Relaxed point defects in Ba3Zr2O7 (I4/mmm)

Each is one defect in a periodic cell, named by the atoms that it adds and removes. Nearby atoms may have rearranged, and its site needn't be the most stable one. Unless it was free, the lattice is the bulk crystal's, which may come from another functional.

One interstitial Pd atom (Ba27O63PdZr18), relaxed in r2SCAN with the lattice free:
109
Lattice="-12.6703 0 0 0 -12.597 0 19.0055 18.8955 10.9708" pbc="T T T"
O -10.537 -10.483 0
O -2.137 -10.483 0
Ba -0.002 -8.395 0.01
O -10.537 -6.307 0
O -2.137 -6.307 0
Ba -0.002 -4.169 0.011
Ba -0.002 -0.023 0.011
O -6.337 -8.395 1.992
O -8.431 -2.096 1.994
O -4.243 -2.096 1.994
O -2.108 -8.395 2.128
O 2.104 -8.395 2.128
O -8.448 -6.297 2.102
Zr -6.337 -6.302 2.086
O -4.226 -6.297 2.102
Zr -2.113 -6.293 2.137
O -0.002 -6.299 2.086
Zr 2.109 -6.293 2.137
O -6.337 -4.194 2.138
O -2.11 -4.197 2.082
O 2.106 -4.197 2.082
Zr -6.337 -2.096 2.102
Zr -2.138 -2.096 2.104
Zr 2.134 -2.096 2.104
O -6.337 0.001 2.138
O -2.11 0.005 2.082
O 2.106 0.005 2.082
O -8.448 2.105 2.102
Zr -6.337 2.11 2.086
O -4.226 2.105 2.102
Zr -2.113 2.1 2.137
O -0.002 2.107 2.086
Zr 2.109 2.1 2.137
O -0.002 -2.096 2.188
Ba -4.26 -4.22 4.022
Ba 4.256 -4.22 4.022
Ba -4.26 0.028 4.022
Ba 4.256 0.028 4.022
Ba -0.002 -4.177 4.062
Ba -0.002 -0.015 4.062
Ba -4.242 4.202 4.069
Ba -0.002 4.202 4.073
Ba 4.238 4.202 4.069
O -2.344 -2.096 4.156
O 2.341 -2.096 4.156
O 6.333 -2.096 4.207
O -2.111 2.077 4.221
O 2.107 2.077 4.221
O 6.333 2.155 4.193
O 6.333 6.25 4.193
O -2.111 6.328 4.221
O 2.107 6.328 4.221
Pd -0.002 10.501 6.631
O 4.321 0.022 6.747
O 8.346 0.022 6.747
O -0.002 0.064 6.705
O -0.002 4.202 6.713
O 4.204 4.202 6.726
O 8.463 4.202 6.726
O -0.002 8.341 6.705
O 4.321 8.383 6.747
O 8.346 8.383 6.747
Ba 2.679 10.501 6.742
Ba 9.988 10.501 6.742
Ba 2.101 2.09 6.888
Ba 6.333 2.091 6.871
Ba 10.565 2.09 6.888
Ba 2.101 6.315 6.888
Ba 6.333 6.313 6.871
Ba 10.565 6.315 6.888
Ba 6.333 10.501 6.908
Zr 4.221 4.202 8.816
O 6.333 4.202 8.812
Zr 8.445 4.202 8.816
O 10.558 4.202 8.847
Zr 12.668 4.202 8.808
O 14.778 4.202 8.847
O 12.668 6.318 8.809
O 10.542 8.449 8.813
O 14.795 8.449 8.813
Zr 12.668 8.467 8.827
Zr 12.668 12.535 8.827
O 10.542 12.553 8.813
O 14.795 12.553 8.813
O 12.668 14.684 8.809
O 4.194 6.298 8.863
O 8.473 6.298 8.863
O 6.333 8.323 8.926
Zr 4.241 8.373 8.879
Zr 8.425 8.373 8.879
O 4.343 10.501 8.869
O 8.323 10.501 8.869
Zr 4.241 12.628 8.879
Zr 8.425 12.628 8.879
O 6.333 12.679 8.926
O 4.194 14.704 8.863
O 8.473 14.704 8.863
O 12.668 10.501 9.27
Ba 10.584 6.296 10.939
Ba 14.753 6.296 10.939
Ba 10.584 14.706 10.939
Ba 14.753 14.706 10.939
O 8.393 16.799 10.945
O 12.668 16.799 10.934
O 16.943 16.799 10.945
O 12.668 8.245 10.953
Ba 10.528 10.501 10.954
Ba 14.809 10.501 10.954
O 12.668 12.757 10.953
